Relaxed structures from a DFT study of gaseous ScMe; name: methylscandium

They can include metastable forms and fragments. An ion may have rearranged or come apart. Learned potentials proposed many of the starting structures.

The neutral form of ScMe (1 C, 3 H and 1 Sc atoms, singlet), relaxed in ωB97X-D3(BJ):
5
pbc="F F F"
Sc -0.78 0.507 -1.703
C 0.076 -0.05 0.167
H 0.169 -1.141 0.247
H 1.078 0.384 0.284
H -0.544 0.299 1.004

The cation of ScMe (1 C, 3 H and 1 Sc atoms, charge +1, doublet), relaxed in ωB97X-D3(BJ):
5
pbc="F F F"
Sc -0.766 0.502 -1.714
C 0.074 -0.047 0.162
H 0.176 -1.136 0.25
H 1.071 0.388 0.307
H -0.555 0.293 0.995

The anion of ScMe (1 C, 3 H and 1 Sc atoms, charge -1, doublet), relaxed in ωB97X-D3(BJ):
5
pbc="F F F"
Sc -0.839 0.514 -1.832
C 0.086 -0.051 0.184
H 0.202 -1.143 0.29
H 1.087 0.391 0.328
H -0.536 0.288 1.03
